Relaxed structures from a DFT study of an O vacancy near the interface of SiO2 on Si(001) (model 2)

They can include metastable forms and reference structures, such as a clean host or a free molecule. Learned potentials proposed many of the starting structures, and made any amorphous part.

A reaction's end (H8O83Si167), relaxed in r2SCAN:
258
Lattice="12.1738 0 0 0 12.1738 0 0.0833 -0.0539 29.9199" pbc="T T T"
H 12.112 8.194 0.057
Si 9.057 6.964 0.206
Si 7.014 10.758 0.543
Si 4.095 5.259 0.665
O 7.84 7.946 0.666
Si 0.923 0.418 0.81
O 8.592 5.587 0.919
H 3.511 1.245 1.118
Si 10.042 3.022 1.085
O 3.844 6.81 1.058
Si 11.151 7.771 1.091
O 2.031 11.435 1.146
Si 4.898 1.772 1.219
Si 0.006 4.112 1.221
Si 10.896 11.656 1.257
Si 7.301 8.855 1.942
O 2.97 9.115 1.888
Si 6.13 0.066 2.215
Si 8.717 4.607 2.228
Si 1.115 2.347 2.293
Si 4.721 3.772 2.369
Si 3.523 7.663 2.414
Si 9.901 1.164 2.476
Si 12.037 6.084 2.464
Si 10.978 9.67 2.467
Si 2.497 10.578 2.459
Si 6.721 4.293 3.534
Si 5.57 8.017 3.507
Si 7.91 0.681 3.637
Si 9.014 9.209 3.624
Si 4.335 11.514 3.619
Si 2.937 3.023 3.677
Si 1.777 6.695 3.705
Si 10.252 5.48 3.819
Si 0.618 10.242 3.832
Si 11.624 1.831 3.87
Si 6.111 6.146 4.9
Si 3.655 1.184 4.977
Si 7.287 2.499 4.992
Si 2.372 4.857 5.05
Si 9.619 7.371 5.047
Si 4.919 9.732 5.019
Si 8.471 11.015 5.022
Si 0.023 12.129 5.128
Si 10.949 3.677 5.155
Si 1.203 8.449 5.171
Si 4.27 5.501 6.309
Si 1.866 0.591 6.416
Si 5.463 1.854 6.354
Si 9.088 3.062 6.427
Si 7.836 6.729 6.41
Si 11.48 7.912 6.436
Si 3.082 9.116 6.407
Si 6.682 10.383 6.411
Si 10.312 11.568 6.409
Si 0.594 4.296 6.483
Si 6.069 0.037 7.745
Si 4.859 3.685 7.722
Si 3.657 7.292 7.748
Si 9.715 1.226 7.767
Si 1.226 2.428 7.771
Si 8.477 4.899 7.773
Si 12.12 6.113 7.821
Si 7.259 8.557 7.777
Si 10.915 9.755 7.784
Si 2.453 10.947 7.769
Si 7.895 0.619 9.115
Si 11.562 1.818 9.124
Si 3.039 3.074 9.12
Si 6.662 4.278 9.135
Si 1.808 6.742 9.126
Si 5.44 7.938 9.136
Si 9.089 9.153 9.133
Si 0.596 10.363 9.117
Si 4.252 11.606 9.119
Si 10.297 5.489 9.161
Si 12.179 0 10.508
Si 3.641 1.244 10.495
Si 7.266 2.422 10.479
Si 10.926 3.636 10.482
Si 2.411 4.907 10.472
Si 6.067 6.123 10.493
Si 9.7 7.344 10.496
Si 1.193 8.562 10.51
Si 4.821 9.782 10.476
Si 8.51 10.988 10.493
Si 9.098 2.993 11.828
Si 0.575 4.297 11.821
Si 4.236 5.512 11.839
Si 6.649 10.409 11.799
Si 1.833 0.62 11.88
Si 5.454 1.832 11.876
Si 7.886 6.751 11.859
Si 11.514 7.965 11.862
Si 3.007 9.209 11.873
Si 10.354 11.559 11.874
Si 8.483 4.849 13.118
Si 6.018 -0.021 13.242
Si 9.727 1.189 13.238
Si 1.231 2.49 13.171
Si 4.869 3.69 13.204
Si 12.079 6.114 13.175
Si 3.616 7.355 13.169
Si 7.275 8.644 13.167
Si 10.955 9.764 13.307
Si 2.417 10.993 13.332
Si 11.594 1.896 14.522
Si 3.054 3.082 14.549
Si 6.715 4.297 14.546
Si 10.229 5.466 14.523
Si 1.737 6.782 14.456
Si 5.466 7.989 14.493
Si 7.861 0.543 14.567
Si 9.044 9.252 14.616
Si 0.583 10.416 14.736
Si 4.262 11.534 14.735
Si 7.406 2.449 15.824
Si 2.481 5.011 15.77
Si 6.291 6.244 15.812
Si 9.27 7.238 15.769
Si 10.98 3.69 15.921
Si 12.156 0.179 16.014
Si 3.677 1.294 15.976
Si 1.138 8.477 16.005
Si 4.834 9.599 16.107
Si 8.459 11.018 16.131
O 7.792 6.753 16.426
H 11.834 6.077 16.561
Si 11.352 7.427 16.928
Si 4.187 6.059 17.054
Si 10.095 0.271 17.223
Si 5.6 2.003 17.195
Si 9.329 2.585 17.196
Si 0.716 4.314 17.176
Si 3.196 8.266 17.32
Si 1.871 0.696 17.374
Si 6.722 9.997 17.524
O 5.446 3.421 17.988
H 2.261 11.608 18.061
O 6.011 0.911 18.325
H 0.476 5.257 18.313
Si 1.636 2.723 18.562
O 11.27 7.48 18.569
O 9.037 3.29 18.668
Si 4.33 4.375 18.677
O 10.436 9.96 18.805
O 3.015 8.56 18.931
O 3.061 3.415 18.998
Si 5.996 11.629 19.018
Si 7.258 8.43 19.341
Si 10.617 11.506 19.279
O 6.313 7.09 19.449
O 8.832 7.993 19.454
Si 10.372 8.486 19.46
O 4.508 11.371 19.617
O 12.142 11.748 19.814
O 0.732 2.74 19.913
O 4.914 4.915 20.086
Si 8.971 3.087 20.274
O 7.02 11.64 20.275
Si 2.997 8.319 20.536
O 9.641 11.816 20.542
O 8.078 1.796 20.624
Si 5.446 6.342 20.621
H 6.935 9.197 20.564
O 10.455 2.801 20.826
O 2.353 0.018 20.864
O 11.069 8.607 20.902
Si 8.212 0.239 21.029
O 8.323 4.365 21.032
O 4.155 7.264 20.983
O 1.519 7.857 21.001
Si 3.682 11.264 20.999
Si 12.001 2.659 21.234
Si 0.771 12.062 21.196
O 3.291 9.724 21.263
Si 0.068 7.847 21.721
O 11.751 6.31 21.781
O 0.158 1.216 21.888
O 6.399 5.967 21.886
O 0.631 10.854 22.233
O 4.607 11.729 22.232
O 0.145 3.79 22.324
Si 7.375 4.733 22.307
H 8.096 0.056 22.476
O 6.562 3.392 22.742
Si 12.028 5.24 22.948
O 0.083 8.558 23.188
Si 12.209 10.144 23.541
O 8.249 5.178 23.603
O 1.163 5.761 23.719
Si 4.604 0.005 23.779
O 4.947 1.576 23.792
O 10.708 10.714 23.778
O 10.822 5.278 24.006
Si 6.115 2.63 24.101
O 3.136 11.885 24.396
Si 9.442 4.763 24.623
O 5.71 11.403 24.649
O 9.578 3.15 24.736
O 7.348 1.833 24.805
O 0.964 10.454 24.838
O 8.206 10.628 24.775
O 5.596 6.357 24.945
O 3.244 5.183 25.021
O 6.316 8.88 24.954
Si 9.731 11.074 25.019
O 5.523 3.743 25.103
O 9.678 0.516 25.228
Si 1.661 5.386 25.194
Si 8.845 1.893 25.436
Si 6.728 10.388 25.359
Si 4.755 5.091 25.502
Si 2.377 10.951 25.469
O 0.974 3.967 25.617
Si 6.046 7.597 25.878
O 3.308 9.689 25.871
O 9.218 5.438 26.083
O 1.293 6.611 26.195
O 10.31 10.159 26.218
O 2.905 2.435 26.589
O 7.385 7.231 26.705
O 0.442 1.548 26.816
Si 1.37 2.901 26.78
O 4.864 7.907 26.938
O 2.129 11.735 26.858
O 8.755 2.216 27.015
O 6.677 10.534 26.991
O 4.742 5.169 27.118
H 3.619 2.67 27.192
Si 8.285 6.018 27.274
Si 3.73 8.993 27.282
O 12.018 8.495 27.493
Si 1.093 7.426 27.585
Si 11.123 9.864 27.571
Si 0.896 0.22 27.662
O 7.314 4.812 27.776
O 2.426 8.292 27.93
O 11.995 11.203 27.852
O 5.429 2.926 28.085
O 1.122 3.686 28.155
Si 5.775 4.517 28.16
O 5.496 0.299 28.261
O 4.408 10.062 28.308
Si 5.825 10.871 28.358
O 9.277 0.151 28.493
Si 8.866 1.718 28.532
O 9.151 6.605 28.517
O 0.911 6.279 28.731
O 9.995 9.783 28.759
Si 5.854 1.677 29.043
O 1.273 0.733 29.156
O 7.449 1.816 29.299
Si 1.3 4.789 29.301
O 9.864 2.655 29.393
O 5.485 5.139 29.615
Si 9.383 11.092 29.581
O 2.874 4.725 29.745

A reaction's end (H8O83Si167), relaxed in HSE06:
258
Lattice="12.1738 0 0 0 12.1738 0 0.0833 -0.0539 29.9199" pbc="T T T"
H 12.088 8.169 0.072
Si 9.036 6.95 0.236
Si 7.02 10.752 0.555
Si 4.089 5.259 0.692
O 7.825 7.933 0.696
Si 0.925 0.413 0.834
O 8.585 5.579 0.961
Si 10.038 3.017 1.115
O 3.873 6.808 1.093
Si 11.134 7.757 1.114
H 3.514 1.234 1.179
Si 12.171 4.106 1.243
O 2.036 11.437 1.172
Si 4.902 1.761 1.251
Si 10.903 11.648 1.284
O 2.975 9.11 1.91
Si 7.3 8.854 1.964
Si 6.144 0.057 2.231
Si 1.118 2.346 2.306
Si 8.722 4.599 2.263
Si 4.73 3.767 2.387
Si 3.53 7.664 2.438
Si 9.913 1.156 2.501
Si 12.034 6.078 2.486
Si 10.981 9.659 2.486
Si 2.504 10.573 2.475
Si 5.576 8.019 3.529
Si 6.726 4.284 3.556
Si 9.018 9.202 3.637
Si 4.347 11.507 3.628
Si 7.922 0.672 3.652
Si 2.944 3.015 3.687
Si 1.78 6.689 3.718
Si 10.26 5.471 3.844
Si 0.624 10.232 3.843
Si 11.639 1.825 3.886
Si 6.119 6.141 4.91
Si 3.669 1.176 4.981
Si 7.299 2.489 5.003
Si 4.928 9.73 5.033
Si 8.482 11.008 5.032
Si 2.379 4.849 5.057
Si 9.625 7.367 5.058
Si 0.037 12.118 5.138
Si 10.964 3.666 5.17
Si 1.209 8.442 5.182
Si 4.278 5.494 6.312
Si 1.885 0.577 6.422
Si 5.476 1.843 6.356
Si 9.103 3.047 6.433
Si 7.844 6.721 6.416
Si 11.487 7.904 6.442
Si 3.09 9.111 6.412
Si 6.694 10.377 6.415
Si 10.325 11.555 6.413
Si 0.608 4.285 6.493
Si 6.084 0.028 7.743
Si 4.871 3.674 7.716
Si 3.669 7.288 7.745
Si 9.729 1.209 7.768
Si 1.242 2.412 7.772
Si 8.492 4.889 7.767
Si 12.132 6.106 7.82
Si 7.271 8.551 7.776
Si 10.927 9.746 7.789
Si 2.473 10.937 7.781
Si 7.909 0.599 9.112
Si 11.577 1.793 9.117
Si 3.059 3.052 9.114
Si 6.678 4.265 9.12
Si 1.823 6.735 9.117
Si 5.452 7.939 9.127
Si 9.098 9.144 9.133
Si 0.611 10.352 9.119
Si 4.282 11.593 9.124
Si 10.309 5.48 9.154
Si 2.436 4.894 10.443
Si 3.652 1.221 10.496
Si 7.269 2.403 10.458
Si 10.936 3.617 10.454
Si 6.091 6.121 10.459
Si 9.719 7.338 10.488
Si 1.219 8.554 10.503
Si 4.867 9.778 10.487
Si 8.521 10.972 10.5
Si 12.185 12.153 10.515
Si 9.104 2.97 11.789
Si 0.597 4.273 11.769
Si 4.269 5.505 11.795
Si 7.896 6.752 11.835
Si 11.538 7.963 11.849
Si 6.688 10.392 11.844
Si 1.844 0.585 11.88
Si 5.467 1.814 11.868
Si 3.039 9.213 11.855
Si 10.358 11.532 11.883
Si 8.476 4.832 13.048
Si 1.236 2.474 13.128
Si 12.12 6.089 13.11
Si 3.697 7.361 13.112
Si 9.703 1.175 13.213
Si 4.885 3.69 13.165
Si 7.359 8.621 13.21
Si 10.982 9.744 13.326
Si 2.418 10.956 13.347
Si 6.013 12.148 13.261
Si 1.81 6.773 14.337
Si 10.249 5.417 14.403
Si 11.588 1.86 14.452
Si 3.061 3.085 14.487
Si 6.737 4.273 14.504
Si 5.522 7.98 14.486
Si 7.856 0.534 14.582
Si 9.145 9.168 14.702
Si 4.243 11.524 14.749
Si 0.599 10.362 14.78
Si 2.494 5.028 15.674
Si 7.375 2.449 15.844
Si 10.961 3.668 15.8
Si 6.373 6.218 15.772
Si 9.428 7.086 15.826
Si 3.634 1.326 15.939
Si 12.152 0.195 15.984
Si 1.16 8.335 15.97
Si 4.854 9.581 16.092
Si 8.484 10.995 16.125
O 7.89 6.65 16.396
Si 0.483 4.825 16.943
Si 4.233 6.062 16.96
Si 11.588 7.029 17.045
Si 10.101 0.283 17.184
Si 5.528 1.994 17.186
Si 9.334 2.587 17.165
Si 1.72 1.147 17.3
Si 3.217 8.227 17.271
Si 6.747 9.974 17.509
O 5.237 3.328 18.061
O 5.98 0.855 18.248
H 2.079 0.157 18.343
Si 1.361 3.275 18.457
Si 4.258 4.471 18.645
O 11.456 7.559 18.59
O 9.074 3.256 18.66
O 10.47 10.001 18.762
O 3.005 8.496 18.884
O 2.817 3.803 18.977
Si 5.977 11.599 18.985
H 10.506 5.08 19.274
O 8.941 7.959 19.312
Si 7.368 8.428 19.309
Si 10.614 11.544 19.25
Si 10.457 8.524 19.399
O 6.374 7.135 19.477
O 4.493 11.34 19.584
O 0.463 3.055 19.781
O 12.116 11.809 19.822
H 10.773 5.424 19.875
O 4.912 4.983 20.029
Si 8.912 3.064 20.262
O 6.976 11.623 20.256
Si 2.987 8.309 20.494
H 7.171 9.215 20.542
O 9.595 11.839 20.477
O 7.981 1.788 20.552
Si 5.465 6.381 20.607
O 2.368 0.033 20.821
O 10.334 2.727 20.936
O 11.093 8.679 20.869
Si 8.167 0.244 20.981
O 8.257 4.352 20.993
O 4.179 7.306 20.964
O 1.519 7.831 20.977
Si 3.669 11.255 20.966
Si 0.79 -0.016 21.162
Si 11.916 2.783 21.188
O 3.233 9.727 21.205
Si 0.076 7.92 21.708
O 0.285 1.385 21.767
O 11.694 6.415 21.849
O 6.38 5.968 21.885
O 4.579 11.687 22.22
O 12.216 3.894 22.296
Si 7.353 4.73 22.294
O 0.606 11.029 22.272
H 8.083 0.073 22.432
O 6.545 3.397 22.744
Si 11.977 5.318 22.983
O 0.136 8.672 23.146
Si 12.215 10.241 23.541
O 8.25 5.169 23.573
O 1.134 5.784 23.743
Si 4.611 -0.018 23.759
O 4.97 1.546 23.753
O 10.699 10.747 23.799
Si 6.096 2.63 24.096
O 10.794 5.332 24.062
O 3.158 11.895 24.415
Si 9.411 4.784 24.639
O 5.72 11.375 24.618
O 7.334 1.871 24.827
O 9.565 3.176 24.772
O 0.961 10.521 24.847
O 8.206 10.618 24.799
O 3.219 5.222 25.032
O 5.597 6.34 24.967
O 6.32 8.863 24.976
Si 9.72 11.092 25.038
O 5.456 3.728 25.079
O 9.647 0.533 25.235
Si 1.638 5.406 25.215
Si 6.723 10.376 25.365
Si 8.829 1.915 25.457
Si 4.728 5.086 25.505
Si 2.375 10.987 25.487
O 0.959 3.987 25.642
Si 6.022 7.587 25.899
O 3.276 9.711 25.902
O 9.152 5.46 26.088
O 1.266 6.625 26.216
O 10.312 10.19 26.237
O 2.892 2.46 26.574
Si 1.362 2.918 26.797
O 7.335 7.233 26.766
O 0.431 1.57 26.855
O 4.815 7.899 26.923
O 2.128 11.778 26.87
O 8.751 2.213 27.04
O 6.651 10.543 26.992
O 4.723 5.144 27.12
H 3.603 2.632 27.196
Si 8.244 6.016 27.305
Si 3.706 8.996 27.296
O 12.005 8.509 27.514
Si 1.073 7.435 27.605
Si 11.121 9.883 27.588
Si 0.893 0.237 27.686
O 7.283 4.798 27.792
O 2.406 8.298 27.949
O 12.005 11.211 27.869
O 5.4 2.908 28.11
O 1.144 3.7 28.177
Si 5.746 4.497 28.17
O 5.472 0.283 28.294
O 4.41 10.038 28.328
Si 5.816 10.862 28.371
O 9.281 0.163 28.534
O 9.117 6.584 28.549
Si 8.853 1.722 28.558
O 0.894 6.285 28.748
O 9.998 9.8 28.775
Si 5.835 1.663 29.064
O 1.269 0.733 29.183
O 7.428 1.804 29.306
Si 1.286 4.801 29.325
O 9.834 2.664 29.428
O 5.456 5.124 29.619
Si 9.387 11.099 29.608
O 2.845 4.749 29.805

A reaction's end (H8O83Si167), relaxed in HSE06:
258
Lattice="12.1738 0 0 0 12.1738 0 0.0833 -0.0539 29.9199" pbc="T T T"
H 12.085 8.175 0.075
Si 9.035 6.955 0.23
Si 7.016 10.754 0.559
Si 4.096 5.265 0.687
O 7.823 7.935 0.698
Si 0.921 0.414 0.832
O 8.584 5.579 0.949
Si 10.034 3.02 1.11
O 3.876 6.813 1.093
Si 11.129 7.762 1.115
H 3.51 1.241 1.173
Si 4.899 1.766 1.249
Si 12.167 4.111 1.244
O 2.031 11.44 1.177
Si 10.898 11.65 1.286
O 2.971 9.114 1.912
Si 7.296 8.856 1.966
Si 6.136 0.06 2.233
Si 1.111 2.349 2.305
Si 8.717 4.604 2.256
Si 4.726 3.771 2.385
Si 3.528 7.668 2.437
Si 9.903 1.16 2.497
Si 12.028 6.083 2.486
Si 10.976 9.663 2.49
Si 2.498 10.576 2.48
Si 5.57 8.025 3.532
Si 6.72 4.291 3.555
Si 9.011 9.209 3.641
Si 4.339 11.512 3.633
Si 7.912 0.679 3.654
Si 2.937 3.022 3.684
Si 1.774 6.695 3.716
Si 10.249 5.479 3.841
Si 0.617 10.237 3.847
Si 11.626 1.833 3.883
Si 6.112 6.147 4.912
Si 3.657 1.185 4.983
Si 7.286 2.497 5.006
Si 4.92 9.736 5.037
Si 8.471 11.016 5.036
Si 2.371 4.856 5.056
Si 9.617 7.372 5.061
Si 0.023 12.127 5.136
Si 10.95 3.675 5.168
Si 1.203 8.446 5.184
Si 4.269 5.501 6.313
Si 1.867 0.591 6.418
Si 5.461 1.853 6.361
Si 9.089 3.06 6.436
Si 7.836 6.729 6.42
Si 11.479 7.911 6.444
Si 3.082 9.116 6.415
Si 6.683 10.385 6.422
Si 10.313 11.567 6.416
Si 0.595 4.297 6.49
Si 6.068 0.038 7.75
Si 4.858 3.686 7.723
Si 9.717 1.225 7.77
Si 1.228 2.428 7.772
Si 8.477 4.898 7.776
Si 12.12 6.113 7.824
Si 3.658 7.29 7.75
Si 7.258 8.557 7.782
Si 10.916 9.754 7.787
Si 2.452 10.948 7.771
Si 7.895 0.619 9.113
Si 11.563 1.817 9.12
Si 3.039 3.075 9.118
Si 6.661 4.277 9.133
Si 1.809 6.743 9.125
Si 5.44 7.937 9.135
Si 9.089 9.153 9.133
Si 0.597 10.363 9.116
Si 4.25 11.607 9.117
Si 10.297 5.489 9.161
Si 12.179 0 10.502
Si 3.64 1.245 10.49
Si 7.266 2.42 10.473
Si 10.926 3.635 10.475
Si 2.412 4.908 10.465
Si 6.069 6.123 10.487
Si 9.7 7.344 10.492
Si 1.193 8.563 10.505
Si 4.82 9.782 10.468
Si 8.511 10.989 10.488
Si 9.099 2.99 11.816
Si 0.575 4.299 11.809
Si 4.238 5.513 11.829
Si 6.646 10.413 11.786
Si 1.833 0.62 11.871
Si 5.454 1.831 11.867
Si 7.887 6.751 11.851
Si 11.514 7.966 11.854
Si 3.008 9.211 11.863
Si 10.355 11.558 11.865
Si 8.486 4.845 13.101
Si 7.274 8.648 13.148
Si 6.015 -0.021 13.231
Si 9.727 1.188 13.225
Si 1.229 2.492 13.153
Si 4.872 3.691 13.188
Si 12.077 6.113 13.161
Si 3.618 7.357 13.155
Si 10.957 9.766 13.296
Si 2.418 10.995 13.318
Si 1.736 6.786 14.434
Si 7.861 0.541 14.549
Si 11.592 1.899 14.502
Si 3.053 3.086 14.524
Si 6.72 4.294 14.526
Si 10.229 5.461 14.505
Si 5.467 7.996 14.474
Si 9.041 9.255 14.593
Si 0.587 10.419 14.72
Si 4.259 11.535 14.721
Si 2.482 5.016 15.739
Si 9.267 7.238 15.734
Si 7.408 2.444 15.805
Si 6.296 6.248 15.778
Si 10.98 3.689 15.905
Si 12.162 0.186 15.989
Si 3.673 1.303 15.951
Si 1.141 8.477 15.981
Si 4.834 9.601 16.09
Si 8.455 11.018 16.109
O 7.792 6.756 16.392
H 11.828 6.076 16.479
Si 11.354 7.421 16.884
Si 4.192 6.068 17.009
Si 0.718 4.326 17.147
Si 10.1 0.262 17.187
Si 5.594 2.011 17.168
Si 9.331 2.573 17.176
Si 3.195 8.261 17.292
Si 1.868 0.724 17.354
Si 6.716 10.015 17.509
O 5.452 3.44 17.94
H 2.261 11.645 18.049
O 5.982 0.925 18.307
H 0.458 5.289 18.26
Si 1.647 2.754 18.544
O 11.263 7.458 18.522
Si 4.345 4.395 18.637
O 9.03 3.256 18.654
O 10.508 9.952 18.764
O 3.007 8.527 18.906
O 3.079 3.436 18.956
Si 5.987 11.649 19.006
Si 10.638 11.499 19.24
Si 7.272 8.46 19.325
O 8.846 8.031 19.412
Si 10.396 8.482 19.418
O 6.329 7.124 19.451
O 4.509 11.382 19.619
O 12.147 11.784 19.79
O 0.772 2.791 19.911
O 4.931 4.938 20.04
Si 8.992 3.087 20.263
O 7.016 11.671 20.253
Si 2.998 8.306 20.512
H 6.971 9.235 20.547
O 9.639 11.775 20.488
Si 5.461 6.354 20.602
O 8.14 1.786 20.658
O 10.491 2.861 20.791
O 2.351 0.016 20.863
O 11.085 8.583 20.862
Si 8.235 0.217 21.011
O 8.321 4.357 21.014
O 4.165 7.267 20.966
O 1.528 7.837 20.992
Si 3.676 11.258 20.992
Si 12.026 2.698 21.218
O 3.278 9.718 21.224
Si 0.766 12.085 21.178
Si 0.075 7.846 21.707
O 11.753 6.316 21.8
O 0.165 1.247 21.859
O 6.404 5.958 21.865
O 0.593 10.886 22.216
O 4.588 11.697 22.241
O 0.16 3.806 22.332
Si 7.38 4.726 22.291
H 8.133 -0.007 22.452
O 6.565 3.392 22.732
Si 12.025 5.247 22.966
O 0.084 8.582 23.159
Si 12.204 10.161 23.528
O 8.254 5.165 23.587
Si 4.612 -0.008 23.779
O 4.967 1.559 23.766
O 1.148 5.768 23.75
O 10.706 10.715 23.797
O 10.813 5.272 24.015
Si 6.111 2.632 24.088
O 3.156 11.893 24.422
Si 9.43 4.768 24.631
O 5.724 11.392 24.641
O 7.342 1.859 24.815
O 9.571 3.159 24.771
O 0.977 10.467 24.809
O 8.21 10.612 24.802
O 3.227 5.203 25.044
O 5.588 6.354 24.954
O 6.315 8.873 24.977
Si 9.729 11.076 25.034
O 5.486 3.74 25.071
O 9.658 0.518 25.228
Si 1.647 5.397 25.223
Si 6.727 10.381 25.373
Si 8.835 1.897 25.452
Si 4.742 5.089 25.5
Si 2.371 10.962 25.474
O 0.967 3.98 25.656
Si 6.029 7.591 25.894
O 3.288 9.699 25.898
O 9.189 5.456 26.082
O 1.275 6.621 26.219
O 10.317 10.176 26.237
O 2.889 2.431 26.601
O 7.355 7.223 26.736
Si 1.363 2.908 26.809
O 0.427 1.564 26.859
O 4.836 7.901 26.936
O 2.1 11.748 26.855
O 8.748 2.196 27.034
O 6.66 10.542 27.001
O 4.746 5.149 27.114
H 3.606 2.651 27.201
Si 8.265 6.014 27.29
Si 3.716 8.993 27.297
O 12.012 8.507 27.519
Si 1.081 7.433 27.607
Si 11.118 9.874 27.593
Si 0.885 0.226 27.685
O 7.303 4.8 27.786
O 2.416 8.293 27.948
O 11.99 11.209 27.879
O 5.414 2.914 28.108
O 1.144 3.693 28.188
Si 5.765 4.503 28.168
O 5.474 0.287 28.293
O 4.41 10.044 28.326
Si 5.818 10.865 28.375
O 9.28 0.157 28.535
O 9.123 6.594 28.541
Si 8.855 1.716 28.556
O 0.898 6.284 28.749
O 9.991 9.791 28.778
Si 5.839 1.667 29.064
O 1.273 0.722 29.18
O 7.432 1.802 29.309
Si 1.289 4.801 29.33
O 9.836 2.662 29.422
O 5.465 5.131 29.615
Si 9.385 11.093 29.61
O 2.852 4.753 29.801
